Relaxed structures from a DFT study of an O vacancy near the interface of nitrided SiO2 on the polar faces of 4H-SiC

They can include metastable forms and reference structures, such as a clean host or a free molecule. Learned potentials proposed many of the starting structures, and made any amorphous part.

A periodic cell (C83H3N13O61Si122), relaxed in r2SCAN:
282
Lattice="11.0972 0 0 -0.4268 11.089 0 -0.4669 -0.38 26.8402" pbc="T T T"
C 10.066 2.808 0.623
C 7.907 0.558 0.68
C 2.049 2.003 0.725
C 6.331 6.46 0.749
C 3.26 7.224 0.703
C 0.18 7.865 0.692
C 1.172 4.987 0.833
N 4.976 1.305 0.943
N 7.071 3.525 0.93
N 8.349 8.711 0.935
N 5.386 9.493 0.905
N 2.432 10.176 0.944
N 10.525 10.89 0.881
N 4.17 4.218 0.975
N 9.23 5.753 0.988
Si 1.563 0.26 1.345
Si 9.679 1.031 1.274
Si 5.004 7.78 1.295
Si 1.969 8.481 1.341
Si 10.026 9.213 1.303
Si 6.655 1.817 1.355
Si 3.751 2.526 1.397
Si 0.721 3.249 1.354
Si 8.758 4.046 1.352
Si 5.826 4.707 1.409
Si 2.912 5.444 1.413
Si 8.032 7.002 1.42
Si 7.074 9.905 1.375
Si 4.115 10.691 1.381
Si -0.186 6.178 1.466
C 1.56 0.321 3.241
C 9.665 1.069 3.195
C 0.707 3.267 3.242
C 8.82 4.011 3.247
C 4.974 7.707 3.211
C 1.972 8.438 3.236
C 10.111 9.179 3.218
C 6.681 1.802 3.255
C 3.698 2.536 3.278
C 5.842 4.768 3.284
C 2.856 5.503 3.283
C -0.14 6.224 3.315
C 7.966 6.988 3.291
C 7.103 9.944 3.257
C 4.121 10.672 3.266
Si 6.253 0.086 3.9
Si 3.266 0.813 3.898
Si 0.276 1.545 3.868
Si 8.389 2.291 3.874
Si 5.411 3.037 3.907
Si 2.421 3.769 3.895
Si 10.523 4.495 3.9
Si 7.547 5.256 3.904
Si 4.563 5.997 3.899
Si 1.57 6.727 3.907
Si 9.675 7.478 3.911
Si 6.679 8.218 3.893
Si 3.692 8.945 3.874
Si 0.706 9.685 3.877
Si 8.825 10.427 3.858
C 6.26 0.093 5.796
C 3.275 0.828 5.792
C 0.287 1.562 5.768
C 8.399 2.304 5.776
C 5.417 3.051 5.795
C 2.425 3.788 5.785
C 10.533 4.519 5.788
C 7.547 5.27 5.793
C 4.565 6.012 5.791
C 1.574 6.745 5.798
C 9.676 7.491 5.797
C 6.68 8.226 5.792
C 3.698 8.956 5.782
C 0.715 9.692 5.776
C 8.826 10.435 5.763
Si 1.567 0.329 6.399
Si 9.678 1.069 6.392
Si 6.694 1.819 6.418
Si 3.711 2.559 6.409
Si 0.719 3.291 6.402
Si 8.822 4.036 6.402
Si 5.841 4.78 6.421
Si 2.86 5.516 6.412
Si -0.141 6.256 6.407
Si 7.969 6.997 6.421
Si 4.979 7.734 6.426
Si 1.995 8.469 6.425
Si 10.107 9.214 6.415
Si 7.116 9.952 6.412
Si 4.126 10.685 6.42
C 1.576 0.336 8.282
C 9.682 1.075 8.274
C 6.698 1.834 8.309
C 3.723 2.575 8.291
C 0.728 3.307 8.287
C 8.821 4.059 8.278
C 5.841 4.794 8.313
C 2.869 5.531 8.296
C -0.14 6.276 8.287
C 7.974 7.011 8.316
C 4.982 7.745 8.319
C 1.997 8.48 8.326
C 10.112 9.228 8.31
C 7.119 9.963 8.307
C 4.13 10.696 8.318
Si 7.979 0.602 8.935
Si 4.988 1.34 8.941
Si 2.026 2.052 8.892
Si 10.088 2.811 8.867
Si 7.125 3.567 8.937
Si 1.157 5.067 8.895
Si 9.263 5.777 8.935
Si 8.406 8.743 8.944
Si -0.55 10.955 8.935
Si 4.137 4.301 8.952
Si 6.266 6.519 8.952
Si 3.279 7.25 8.964
Si 0.286 7.992 8.956
Si 5.412 9.467 8.952
Si 2.421 10.207 8.961
C 10.086 2.824 10.718
C -0.109 -0.112 10.841
C 7.984 0.62 10.834
C 4.988 1.353 10.839
C 2.042 2.055 10.757
C 7.136 3.586 10.833
C 1.163 5.094 10.76
C 9.272 5.791 10.84
C 8.414 8.766 10.841
C 4.145 4.317 10.866
C 6.274 6.533 10.851
C 3.276 7.256 10.876
C 0.279 8.002 10.869
C 5.411 9.47 10.855
C 2.421 10.214 10.877
Si 0.731 3.322 11.163
Si 9.71 1.132 11.432
Si 6.695 1.863 11.444
Si 8.865 4.057 11.438
Si 1.589 0.383 11.511
Si 3.704 2.591 11.475
Si 5.865 4.812 11.489
Si 2.842 5.53 11.506
Si -0.121 6.266 11.503
Si 7.991 7.038 11.451
Si 4.984 7.741 11.506
Si 1.982 8.484 11.505
Si 10.12 9.268 11.483
Si 7.118 9.988 11.462
Si 4.139 10.715 11.474
C 0.738 3.33 12.889
C 9.73 1.171 13.324
C 6.683 1.889 13.315
C 8.006 7.063 13.321
C 3.695 2.616 13.389
C 8.905 4.06 13.353
C 5.911 4.839 13.408
C 4.969 7.726 13.431
C 1.969 8.488 13.395
C 10.123 9.314 13.394
C 7.114 10.01 13.352
C 4.143 10.714 13.369
C 1.598 0.42 13.508
C 2.826 5.506 13.454
C -0.124 6.256 13.47
Si 0.358 1.84 13.909
Si 8.414 2.369 13.898
Si 2.213 3.737 13.91
Si -0.373 4.385 13.913
Si 7.672 5.337 13.943
Si 8.815 10.555 13.937
Si 6.263 0.167 13.961
Si 3.344 0.894 14.023
Si 5.43 3.143 14.012
Si 9.685 7.595 13.984
Si 6.702 8.267 13.986
Si 3.685 8.987 13.951
Si 4.556 5.97 14.073
Si 1.571 6.741 14.119
Si 0.723 9.753 14.097
C 0.726 3.301 15.212
O 8.419 2.227 15.533
H 6.714 8.263 15.467
O 3.667 0.988 15.645
O 7.974 5.466 15.56
O 3.487 8.962 15.576
O 8.588 10.753 15.574
N 6.334 0.44 15.709
O 4.564 5.708 15.718
N 9.522 7.813 15.701
N 5.398 3.145 15.784
N 1.637 6.827 15.905
N 0.74 9.467 15.857
Si 7.97 0.792 16.162
Si 5.081 1.496 16.309
H 0.705 3.277 16.301
Si 2.141 8.472 16.344
Si 8.99 6.358 16.457
Si 5.032 4.547 16.777
O 10.358 5.494 16.772
Si -0.627 8.835 16.751
Si 0.615 6.309 17.229
O 8.08 0.963 17.727
O 6.086 5.31 17.784
O 8.205 6.845 17.753
O 0.059 7.753 17.764
O 4.909 1.546 17.919
O 3.948 3.963 17.879
O 2.643 8.464 17.867
O 9.75 9.732 17.909
Si 6.831 6.54 18.535
O 1.17 5.729 18.663
O 5.94 7.888 18.664
Si 3.987 2.597 18.768
O 0.208 0.723 18.911
O 2.486 2.019 18.929
O 5.929 10.569 19.095
Si 7.596 0.517 19.181
Si 9.925 10.547 19.3
Si 2.521 8.931 19.4
O 2.018 10.465 19.364
Si 1.689 0.792 19.581
Si 5.583 9.093 19.697
O 8.882 -0.189 19.846
O 7.343 1.889 19.98
O 7.384 6.203 20.013
Si 0.707 6.477 20.071
O 10.157 6.46 20.119
O 4.008 8.945 20.059
O 1.505 7.909 20.16
O 4.591 2.733 20.251
O 8.842 4.127 20.399
Si 8.799 5.735 20.655
O -0.5 9.946 20.689
Si 7.93 2.959 21.047
O 6.537 9.009 20.997
O 1.458 0.931 21.191
O 1.153 5.684 21.422
Si 5.21 2.671 21.741
O 6.583 3.545 21.749
Si 0.587 -0.257 21.904
O 8.887 2.231 22.112
O 8.64 6.027 22.228
O 5.617 1.191 22.279
Si 6.838 9.508 22.502
O 8.109 -0.198 22.717
O 4.103 3.201 22.764
O 1.139 9.938 22.833
O 10.61 0.415 22.902
Si 1.303 5.734 23.03
Si 9.129 1.001 23.109
O 5.388 9.811 23.15
O 7.619 8.297 23.181
Si 7.799 6.719 23.404
Si 5.309 0.209 23.535
O 1.922 4.341 23.548
O 2.326 6.909 23.472
O 6.385 5.951 23.599
O 3.717 0.164 23.676
O -0.089 5.972 23.797
Si 3.305 3.703 24.058
Si 2.031 10.363 24.119
O 8.979 1.677 24.631
O 4.275 4.778 24.773
Si 5.339 5.988 24.82
O 8.635 6.601 24.765
O 4.567 7.412 24.767
Si 2.96 7.535 24.812
O 6.058 0.625 24.94
O 2.533 9.07 24.917
O 1.606 0.189 25.131
O 2.904 2.532 25.108
Si 10.045 5.931 25.096
O 0.29 2.425 25.197
O 9.704 4.329 25.343
Si 7.319 -0.264 25.624
Si 9.852 2.724 25.599
Si 1.636 1.699 25.701
O 2.487 6.693 26.122
O -0.329 6.996 26.141
O 6.185 5.917 26.19
H 0.747 4.647 26.581

A periodic cell (C83H3N13O61Si122), relaxed in r2SCAN:
282
Lattice="11.0972 0 0 -0.4268 11.089 0 -0.4669 -0.38 26.8402" pbc="T T T"
C 8.002 0.703 0.557
C 2.017 2.047 0.713
C 6.331 6.511 0.742
C 3.282 7.279 0.691
C 0.196 7.916 0.679
C 10.104 2.905 0.814
C 1.198 5.039 0.849
N 5.004 1.365 0.916
N 7.097 3.596 0.946
N 8.37 8.772 0.881
N 5.403 9.556 0.861
N 2.443 10.235 0.937
N 10.538 10.955 0.904
N 4.187 4.271 0.962
N 9.244 5.809 1.009
Si 7.105 10.002 1.242
Si 9.722 1.112 1.344
Si 6.684 1.886 1.343
Si 5.022 7.846 1.282
Si 1.985 8.535 1.324
Si 10.041 9.269 1.288
Si 1.571 0.311 1.359
Si 3.752 2.575 1.356
Si 0.746 3.314 1.413
Si 8.774 4.121 1.436
Si 5.837 4.767 1.418
Si 2.933 5.5 1.411
Si 8.042 7.064 1.398
Si 4.135 10.746 1.356
Si -0.166 6.232 1.468
C 1.576 0.366 3.249
C 9.684 1.117 3.235
C 6.707 1.848 3.237
C 4.989 7.763 3.196
C 1.986 8.485 3.224
C 10.123 9.224 3.206
C 7.127 10.019 3.18
C 4.139 10.723 3.244
C 3.71 2.58 3.253
C 0.739 3.321 3.286
C 8.826 4.075 3.3
C 5.854 4.817 3.288
C 2.876 5.551 3.282
C -0.124 6.271 3.317
C 7.975 7.046 3.274
Si 8.835 10.47 3.849
Si 6.274 0.13 3.872
Si 3.285 0.859 3.888
Si 0.3 1.593 3.889
Si 8.403 2.34 3.893
Si 5.423 3.079 3.892
Si 2.448 3.817 3.904
Si 10.544 4.547 3.922
Si 7.552 5.318 3.917
Si 4.579 6.051 3.894
Si 1.587 6.774 3.903
Si 9.687 7.525 3.902
Si 6.696 8.288 3.855
Si 3.705 8.996 3.859
Si 0.718 9.726 3.87
C 6.275 0.129 5.776
C 3.29 0.864 5.783
C 0.301 1.598 5.78
C 8.41 2.342 5.785
C 5.431 3.085 5.783
C 2.446 3.825 5.791
C 10.547 4.558 5.801
C 7.555 5.316 5.799
C 4.578 6.053 5.784
C 1.587 6.781 5.794
C 9.687 7.527 5.789
C 6.694 8.274 5.766
C 3.709 8.995 5.768
C 0.725 9.727 5.77
C 8.835 10.468 5.756
Si 1.582 0.361 6.396
Si 9.69 1.1 6.392
Si 6.705 1.851 6.412
Si 3.726 2.592 6.406
Si 0.736 3.326 6.407
Si 8.832 4.076 6.404
Si 5.85 4.816 6.416
Si 2.875 5.554 6.409
Si -0.129 6.295 6.407
Si 7.977 7.042 6.413
Si 4.993 7.775 6.41
Si 2.007 8.504 6.417
Si 10.117 9.248 6.409
Si 7.127 9.99 6.402
Si 4.141 10.721 6.407
C 1.586 0.359 8.278
C 9.691 1.099 8.273
C 6.707 1.857 8.304
C 3.734 2.598 8.287
C 0.738 3.331 8.288
C 8.828 4.084 8.278
C 5.849 4.816 8.306
C 2.879 5.557 8.29
C -0.131 6.303 8.285
C 7.983 7.04 8.308
C 4.994 7.772 8.305
C 2.007 8.506 8.317
C 10.121 9.255 8.304
C 7.128 9.989 8.299
C 4.141 10.721 8.306
Si -0.114 -0.11 8.933
Si 7.988 0.624 8.932
Si 4.998 1.361 8.937
Si 2.036 2.074 8.887
Si 10.095 2.833 8.867
Si 7.132 3.588 8.933
Si 4.146 4.322 8.944
Si 1.165 5.09 8.889
Si 9.269 5.801 8.931
Si 6.274 6.542 8.94
Si 0.294 8.017 8.949
Si 8.414 8.768 8.938
Si 5.422 9.491 8.943
Si 3.29 7.274 8.952
Si 2.432 10.23 8.952
C 10.09 2.835 10.718
C -0.105 -0.098 10.84
C 7.991 0.632 10.831
C 4.996 1.365 10.834
C 2.048 2.067 10.75
C 7.141 3.596 10.829
C 1.168 5.105 10.752
C 9.275 5.8 10.835
C 6.279 6.544 10.838
C 8.418 8.778 10.834
C 5.418 9.483 10.846
C 4.15 4.327 10.855
C 3.283 7.269 10.861
C 0.283 8.016 10.86
C 2.428 10.227 10.866
Si 0.736 3.333 11.156
Si 9.713 1.143 11.439
Si 6.704 1.872 11.443
Si 8.869 4.064 11.441
Si 7.994 7.047 11.44
Si 1.595 0.394 11.504
Si 3.709 2.599 11.464
Si 5.869 4.822 11.478
Si 2.848 5.539 11.49
Si -0.117 6.276 11.491
Si 4.99 7.751 11.492
Si 1.989 8.494 11.489
Si 10.123 9.28 11.478
Si 7.124 9.998 11.457
Si 4.144 10.725 11.465
C 0.739 3.33 12.882
C 9.731 1.172 13.339
C 6.69 1.886 13.314
C 8.005 7.061 13.306
C 7.117 10.011 13.347
C 3.695 2.614 13.376
C 8.906 4.053 13.363
C 5.91 4.836 13.394
C 2.83 5.505 13.43
C -0.123 6.255 13.448
C 4.974 7.725 13.414
C 1.974 8.486 13.376
C 10.12 9.315 13.39
C 4.144 10.714 13.359
C 1.6 0.419 13.5
Si 0.364 1.84 13.906
Si 8.413 2.361 13.931
Si 2.219 3.738 13.896
Si -0.369 4.385 13.908
Si 7.668 5.335 13.932
Si 3.69 8.985 13.933
Si 6.263 0.163 13.953
Si 3.343 0.891 14.016
Si 5.43 3.134 13.993
Si 9.683 7.587 13.965
Si 6.704 8.265 13.975
Si 8.812 10.555 13.951
Si 4.558 5.968 14.054
Si 1.572 6.734 14.088
Si 0.727 9.746 14.076
C 0.74 3.304 15.204
O 7.955 5.465 15.55
H 6.713 8.258 15.457
O 3.655 0.979 15.641
O 8.4 2.195 15.573
O 3.498 8.941 15.558
O 8.566 10.74 15.59
N 6.315 0.416 15.698
O 4.56 5.694 15.697
N 9.513 7.789 15.678
N 5.391 3.119 15.757
N 0.75 9.434 15.826
N 1.637 6.797 15.869
Si 7.937 0.758 16.203
Si 5.076 1.478 16.299
H 0.725 3.278 16.293
Si 2.145 8.438 16.301
Si 8.986 6.338 16.445
Si 5.031 4.518 16.735
O 10.355 5.457 16.718
Si -0.61 8.789 16.708
Si 0.615 6.263 17.187
O 6.129 5.217 17.716
O 0.042 7.696 17.731
O 7.934 0.875 17.783
O 3.946 3.954 17.843
O 8.223 6.806 17.763
O 2.611 8.416 17.828
O 9.787 9.707 17.844
O 4.94 1.535 17.916
Si 6.879 6.383 18.543
O 1.16 5.668 18.619
Si 4.021 2.605 18.749
O 0.283 0.689 18.817
O 5.973 7.71 18.756
O 2.53 2.014 18.908
Si 10.036 10.496 19.229
Si 7.645 0.398 19.29
O 2.072 10.443 19.33
Si 2.471 8.874 19.356
O 6.037 10.373 19.354
Si 1.74 0.774 19.528
O 9.022 -0.243 19.8
Si 5.535 8.879 19.792
O 7.436 5.82 19.944
Si 0.673 6.402 20.027
O 3.941 8.816 20.013
O 10.129 6.258 20.102
O 1.435 7.857 20.096
O 7.453 1.749 20.155
O 4.628 2.793 20.228
O -0.328 9.865 20.574
Si 8.811 5.546 20.755
O 8.947 3.919 20.873
O 1.473 0.932 21.131
O 6.189 8.528 21.221
Si 7.942 2.736 21.352
O 1.143 5.673 21.399
Si 5.147 2.613 21.745
Si 0.289 10.746 21.819
O 6.56 3.401 21.901
O 5.478 1.077 22.171
O 8.577 6.161 22.221
O 7.695 10.434 22.184
O 8.672 1.882 22.533
Si 6.661 9.26 22.567
O 10.608 0.126 22.765
O 4.009 3.095 22.77
O 1.388 10.016 22.766
Si 9.048 0.372 23.004
Si 1.242 5.755 23.006
O 5.449 9.91 23.407
O 1.859 4.36 23.493
Si 7.724 6.613 23.495
O 2.229 6.947 23.466
O 7.374 8.175 23.479
Si 5.391 0.341 23.616
O 6.381 5.716 23.639
O -0.156 5.968 23.775
O 3.838 0.283 24.006
Si 3.188 3.654 24.033
Si 2.124 10.415 24.166
O 8.713 0.091 24.576
O 4.548 7.307 24.609
O 6.3 1.095 24.762
O 4.197 4.673 24.78
Si 5.277 5.871 24.8
O 8.597 6.497 24.828
Si 2.959 7.534 24.772
O 2.6 9.081 24.916
O 1.537 0.142 25.112
O 2.613 2.557 25.074
Si 10.051 5.925 25.128
O -0.091 2.113 25.221
Si 7.766 1.025 25.537
O 9.784 4.338 25.451
Si 1.402 1.652 25.681
Si 9.603 2.746 25.805
O 2.525 6.715 26.112
O -0.321 7.035 26.127
O 6.105 5.901 26.183
H 0.76 4.657 26.597

A periodic cell (C83H3N13O61Si122, charge +2), relaxed in r2SCAN:
282
Lattice="11.0972 0 0 -0.4268 11.089 0 -0.4669 -0.38 26.8402" pbc="T T T"
C 7.982 0.607 0.593
C 2.05 2.01 0.716
C 10.088 2.829 0.685
C 6.343 6.462 0.729
C 3.279 7.232 0.68
C 0.199 7.874 0.674
C 1.194 4.997 0.818
N 5.005 1.32 0.912
N 7.096 3.526 0.897
N 8.367 8.725 0.875
N 5.402 9.502 0.86
N 2.453 10.187 0.926
N 10.547 10.903 0.865
N 4.187 4.228 0.951
N 9.252 5.759 0.967
Si 9.761 1.045 1.319
Si 5.017 7.784 1.281
Si 1.991 8.487 1.33
Si 10.046 9.215 1.296
Si 7.08 9.886 1.305
Si 1.593 0.262 1.355
Si 6.637 1.859 1.39
Si 3.764 2.544 1.384
Si 0.775 3.273 1.392
Si 8.773 4.082 1.391
Si 5.832 4.727 1.405
Si 2.935 5.46 1.408
Si 8.046 7.009 1.399
Si 4.133 10.691 1.371
Si -0.163 6.192 1.464
C 1.578 0.328 3.233
C 9.683 1.08 3.193
C 6.712 1.803 3.242
C 0.73 3.28 3.249
C 4.992 7.718 3.187
C 1.99 8.446 3.218
C 10.127 9.187 3.196
C 7.127 9.972 3.191
C 4.141 10.681 3.243
C 3.716 2.541 3.256
C 8.835 4.026 3.252
C 5.863 4.772 3.267
C 2.876 5.511 3.269
C -0.121 6.234 3.302
C 7.984 7.002 3.262
Si 8.842 10.43 3.85
Si 6.27 0.085 3.89
Si 3.287 0.819 3.895
Si 0.305 1.553 3.879
Si 8.412 2.305 3.885
Si 5.423 3.048 3.905
Si 2.448 3.782 3.901
Si 10.544 4.513 3.91
Si 7.56 5.275 3.906
Si 4.582 6.009 3.893
Si 1.59 6.737 3.905
Si 9.692 7.487 3.905
Si 6.697 8.233 3.868
Si 3.708 8.952 3.867
Si 0.724 9.688 3.874
C 8.839 10.441 5.744
C 6.278 0.098 5.776
C 3.292 0.833 5.779
C 0.302 1.569 5.761
C 8.416 2.312 5.767
C 5.435 3.055 5.779
C 2.444 3.794 5.777
C 10.549 4.528 5.782
C 7.562 5.281 5.782
C 4.582 6.02 5.775
C 1.59 6.751 5.786
C 9.691 7.498 5.781
C 6.698 8.24 5.763
C 3.713 8.963 5.765
C 0.73 9.698 5.763
Si 1.584 0.333 6.399
Si 9.694 1.073 6.392
Si 6.71 1.823 6.417
Si 3.727 2.563 6.409
Si 0.736 3.298 6.405
Si 8.836 4.047 6.404
Si 5.856 4.787 6.42
Si 2.877 5.525 6.412
Si -0.125 6.266 6.408
Si 7.983 7.009 6.417
Si 4.995 7.743 6.417
Si 2.01 8.475 6.423
Si 10.122 9.22 6.412
Si 7.132 9.959 6.407
Si 4.142 10.69 6.416
C 1.589 0.34 8.273
C 9.695 1.079 8.265
C 6.711 1.837 8.298
C 3.737 2.579 8.282
C 0.741 3.311 8.279
C 8.832 4.064 8.27
C 5.853 4.797 8.302
C 2.883 5.536 8.286
C -0.128 6.282 8.279
C 7.986 7.018 8.303
C 4.997 7.75 8.304
C 2.01 8.485 8.315
C 10.124 9.234 8.299
C 7.132 9.968 8.294
C 4.144 10.701 8.305
Si 7.991 0.605 8.933
Si 5.001 1.343 8.939
Si 2.039 2.056 8.889
Si 10.099 2.815 8.866
Si 7.136 3.57 8.935
Si 4.149 4.305 8.949
Si 1.169 5.072 8.892
Si 9.274 5.782 8.933
Si 6.278 6.524 8.947
Si 8.418 8.748 8.941
Si 5.425 9.471 8.948
Si -0.538 10.959 8.934
Si 3.292 7.256 8.96
Si 0.298 7.997 8.954
Si 2.435 10.211 8.958
C 2.051 2.058 10.749
C 10.095 2.825 10.712
C -0.101 -0.11 10.836
C 7.994 0.622 10.827
C 4.998 1.355 10.832
C 7.145 3.587 10.826
C 1.172 5.096 10.751
C 9.28 5.793 10.833
C 6.283 6.535 10.841
C 8.422 8.768 10.833
C 5.421 9.473 10.846
C 4.153 4.319 10.857
C 3.285 7.26 10.866
C 0.288 8.006 10.861
C 2.431 10.217 10.868
Si 0.74 3.325 11.159
Si 9.718 1.133 11.434
Si 6.705 1.864 11.444
Si 8.873 4.058 11.438
Si 7.999 7.039 11.447
Si 1.597 0.385 11.508
Si 3.712 2.592 11.469
Si 5.873 4.814 11.484
Si 2.85 5.532 11.499
Si -0.113 6.268 11.5
Si 4.992 7.744 11.501
Si 1.991 8.487 11.501
Si 10.128 9.27 11.481
Si 7.127 9.99 11.46
Si 4.149 10.716 11.47
C 0.744 3.33 12.883
C 9.736 1.171 13.327
C 6.691 1.887 13.314
C 8.011 7.062 13.315
C 7.121 10.01 13.35
C 3.7 2.615 13.38
C 8.911 4.058 13.353
C 5.915 4.837 13.399
C 2.831 5.507 13.442
C 4.975 7.727 13.424
C 1.974 8.491 13.39
C 10.126 9.313 13.392
C 4.15 10.713 13.363
C 1.602 0.419 13.501
C -0.118 6.257 13.464
Si 0.366 1.841 13.906
Si 8.42 2.366 13.908
Si 2.22 3.738 13.902
Si -0.366 4.385 13.909
Si 7.674 5.335 13.936
Si 3.69 8.988 13.948
Si 8.82 10.554 13.941
Si 6.269 0.164 13.959
Si 3.347 0.892 14.014
Si 5.434 3.138 14.001
Si 9.688 7.593 13.98
Si 6.707 8.266 13.981
Si 4.561 5.97 14.06
Si 1.579 6.744 14.109
Si 0.724 9.754 14.092
C 0.736 3.303 15.206
O 8.42 2.216 15.547
H 6.717 8.26 15.463
O 3.664 0.98 15.638
O 7.966 5.461 15.556
O 3.487 8.965 15.574
O 8.591 10.746 15.583
N 6.335 0.432 15.712
O 4.563 5.705 15.705
N 9.518 7.806 15.699
N 5.395 3.133 15.774
N 1.643 6.833 15.898
N 0.732 9.469 15.857
Si 7.97 0.781 16.172
Si 5.077 1.486 16.298
H 0.717 3.28 16.296
Si 2.139 8.481 16.337
Si 8.988 6.346 16.448
Si -0.631 8.822 16.747
Si 5.012 4.532 16.751
O 10.359 5.484 16.756
Si 0.616 6.3 17.205
O 8.062 0.928 17.751
O 3.903 3.951 17.836
O 6.066 5.27 17.776
O 8.205 6.815 17.757
O 0.058 7.739 17.762
O 4.891 1.535 17.914
O 2.629 8.504 17.869
O 9.733 9.699 17.927
Si 6.835 6.478 18.524
O 1.174 5.71 18.64
Si 3.955 2.596 18.729
O 5.96 7.836 18.701
O 0.2 0.682 18.937
O 2.468 2.005 18.963
Si 7.604 0.486 19.209
O 5.941 10.53 19.179
Si 9.919 10.505 19.313
Si 2.51 8.917 19.411
O 2.023 10.458 19.465
Si 1.674 0.781 19.614
Si 5.572 9.035 19.714
O 8.887 -0.216 19.898
O 7.388 6.064 19.989
Si 0.703 6.451 20.037
O 7.387 1.852 20.05
O 10.151 6.407 20.107
O 4 8.899 20.075
O 4.58 2.781 20.209
O 1.49 7.887 20.159
O 8.894 4.067 20.609
Si 8.805 5.701 20.675
O -0.516 9.905 20.722
Si 7.9 2.921 21.141
O 6.495 8.902 21.058
O 1.392 0.938 21.23
O 1.144 5.655 21.395
Si 5.154 2.657 21.692
O 6.535 3.506 21.797
Si 0.574 -0.293 21.914
O 5.555 1.132 22.165
O 8.624 6.138 22.219
O 8.729 2.159 22.335
Si 6.701 9.364 22.566
O 4.051 3.105 22.762
O 10.548 0.325 22.949
O 1.144 9.934 22.855
O 7.6 10.711 22.901
Si 1.282 5.719 22.994
Si 9.053 0.821 23.102
O 5.269 9.781 23.191
Si 5.242 0.207 23.436
Si 7.746 6.637 23.448
O 7.396 8.206 23.39
O 1.877 4.319 23.529
O 2.294 6.892 23.456
O 6.398 5.76 23.616
O 3.69 0.225 23.754
O -0.113 5.95 23.773
Si 3.247 3.658 24.03
Si 2.034 10.337 24.142
O 4.582 7.326 24.676
O 6.143 0.718 24.779
O 4.238 4.695 24.768
Si 5.317 5.889 24.801
O 8.616 6.538 24.793
Si 2.981 7.5 24.774
O 8.741 1.373 24.851
O 2.609 9.051 24.889
O 0.17 2.231 25.138
O 2.807 2.508 25.089
Si 10.059 5.944 25.087
O 1.587 0.114 25.176
O 9.726 4.303 25.335
Si 7.426 0.712 25.689
Si 1.592 1.636 25.702
Si 9.912 2.778 25.754
O 2.515 6.684 26.103
O -0.313 7.004 26.119
O 6.159 5.867 26.174
H 0.79 4.661 26.566
